Relaxed surfaces of Mn2ZrPd3 (P-3m1)

Miller indices refer to the conventional cell with roughly a = 5.6 Å, c = 6.8 Å. A slab's termination, or an adsorbate's site, needn't be the most stable one. Unless it was free, the lattice is the bulk crystal's, which may come from another functional.

A (0001) slab (8 Mn, 12 Pd and 4 Zr atoms, net moment 12.6 μB), relaxed in r2SCAN:
24
Lattice="5.6387 0 0 -2.8193 4.8832 0 0 0 26.8626" pbc="T T F"
Zr 2.819 1.628 7.596
Pd 0 1.618 7.884
Pd -1.418 4.074 7.884
Pd 1.418 4.074 7.884
Mn 0 0 9.938
Mn 2.819 0.003 9.989
Mn 1.412 2.44 9.989
Mn 4.227 2.44 9.989
Pd 1.387 0.801 12.176
Pd 4.251 0.801 12.176
Pd 2.819 3.281 12.176
Zr 0 3.255 12.472
Zr 2.819 1.628 14.39
Pd 0 1.602 14.687
Pd -1.432 4.082 14.687
Pd 1.432 4.082 14.687
Mn 0 0 16.925
Mn -1.407 2.443 16.873
Mn 1.407 2.443 16.873
Mn 0 4.88 16.873
Pd 1.402 0.809 18.978
Pd 4.237 0.809 18.978
Pd 2.819 3.265 18.978
Zr 0 3.255 19.267

A (20-21) slab (20 Mn, 30 Pd and 10 Zr atoms, net moment 34.5 μB), relaxed in r2SCAN:
60
Lattice="5.6387 0 0 2.8193 14.6253 0 0 0 24.3309" pbc="T T F"
Pd 5.639 1.59 7.481
Mn 2.819 6.545 7.484
Zr 2.819 11.146 7.538
Mn 4.244 13.832 7.462
Mn 7.034 13.832 7.462
Zr 2.819 1.871 7.637
Pd 1.371 4.216 7.629
Pd 4.267 4.216 7.629
Mn 5.639 6.53 7.558
Pd 5.639 11.517 7.648
Pd 4.246 8.859 7.66
Pd 7.031 8.859 7.66
Zr 5.639 3.072 9.71
Pd 1.443 0.71 9.812
Pd 4.195 0.71 9.812
Mn 2.819 13.01 9.834
Mn 5.639 12.998 9.799
Pd 2.819 3.323 9.931
Mn 1.418 5.698 9.856
Mn 4.221 5.698 9.856
Pd 5.639 8.017 9.873
Zr 2.819 8.326 9.888
Pd 4.243 10.693 9.914
Pd 7.035 10.693 9.914
Zr 5.639 9.545 12.144
Pd 5.639 14.515 12.081
Zr 5.639 0.189 12.187
Pd 1.432 2.543 12.172
Pd 4.206 2.543 12.172
Mn 2.819 4.867 12.165
Mn 5.639 4.867 12.165
Pd 1.432 7.19 12.159
Pd 4.206 7.19 12.159
Mn 4.229 12.18 12.165
Mn 7.048 12.18 12.165
Pd 2.819 9.844 12.25
Zr 2.819 1.408 14.443
Pd 2.819 6.411 14.4
Pd 4.215 13.666 14.417
Pd 7.062 13.666 14.417
Pd 5.639 1.717 14.458
Mn 1.418 4.036 14.475
Mn 4.221 4.036 14.475
Pd 4.195 9.024 14.519
Pd 7.082 9.024 14.519
Mn 5.639 11.349 14.497
Mn 2.819 11.361 14.532
Zr 5.639 6.662 14.621
Pd 1.393 0.875 16.671
Pd 4.246 0.875 16.671
Pd 1.371 5.518 16.701
Pd 4.267 5.518 16.701
Zr 2.819 7.863 16.694
Pd 2.819 12.842 16.683
Mn 2.819 3.189 16.847
Mn 5.639 3.204 16.773
Zr 5.639 13.214 16.792
Pd 5.639 8.144 16.85
Mn 4.214 10.527 16.869
Mn 7.063 10.527 16.869

A (10-10) slab (12 Mn, 18 Pd and 6 Zr atoms, net moment 20.9 μB), relaxed in r2SCAN with the first 12 atoms held:
36
Lattice="5.6387 0 0 0 6.893 0 0 0 28.8462" pbc="T T F"
Mn 0 0 12.383
Mn 2.819 0 12.383
Pd 1.428 4.708 13.187
Pd 4.211 4.708 13.187
Pd 2.819 2.185 13.99
Zr 0 2.485 14.011
Mn 1.41 0 14.825
Mn 4.229 0 14.825
Zr 2.819 4.408 15.639
Pd 0 4.708 15.66
Pd 1.392 2.185 16.463
Pd 4.247 2.185 16.463
Mn 2.819 6.739 7.525
Mn 0 0.05 7.612
Pd 1.361 4.725 8.368
Pd 4.278 4.725 8.368
Zr 2.819 2.486 9.047
Pd 0 2.205 9.055
Mn 1.419 0.03 9.944
Mn 4.22 0.03 9.944
Zr 0 4.398 10.703
Pd 2.819 4.679 10.804
Pd 1.437 2.193 11.569
Pd 4.202 2.193 11.569
Mn 0 0.005 17.285
Mn 2.819 0.016 17.291
Pd 1.374 4.725 18.07
Pd 4.265 4.725 18.07
Pd 0 2.189 18.828
Zr 2.819 2.554 18.967
Mn 1.408 0.004 19.82
Mn 4.231 0.004 19.82
Zr 0 4.312 20.512
Pd 2.819 4.727 20.573
Pd 1.456 2.233 21.261
Pd 4.183 2.233 21.261

A (10-11) slab (12 Mn, 18 Pd and 6 Zr atoms, net moment 21.8 μB), relaxed in r2SCAN with the first 15 atoms held:
36
Lattice="5.6387 0 0 2.8193 8.4474 0 0 0 26.3722" pbc="T T F"
Pd 2.819 1.948 10.903
Mn 1.41 4.213 11.485
Mn 4.229 4.213 11.485
Pd 5.639 6.478 12.066
Zr 2.819 6.711 12.257
Pd 1.428 0.555 12.87
Pd 4.211 0.555 12.87
Mn 2.819 2.802 13.477
Mn 5.639 2.802 13.477
Pd 4.211 5.049 14.084
Pd 7.066 5.049 14.084
Zr 5.639 7.34 14.697
Pd 2.819 7.573 14.888
Mn 1.41 1.39 15.469
Mn 4.229 1.39 15.469
Mn 4.233 7.129 7.521
Mn 7.044 7.129 7.521
Pd 5.639 0.939 8.087
Zr 2.819 1.17 8.31
Pd 1.377 3.403 8.917
Pd 4.262 3.403 8.917
Mn 5.639 5.643 9.39
Mn 2.819 5.596 9.462
Pd 4.266 7.887 10.128
Pd 7.011 7.887 10.128
Zr 5.639 1.735 10.638
Pd 2.819 3.715 16.03
Zr 5.639 3.883 16.289
Pd 4.204 6.225 16.864
Pd 7.073 6.225 16.864
Mn 2.819 8.439 17.51
Mn 5.639 8.423 17.533
Pd 1.382 2.243 18.009
Pd 4.257 2.243 18.009
Zr 2.819 4.525 18.517
Pd 5.639 4.648 18.746
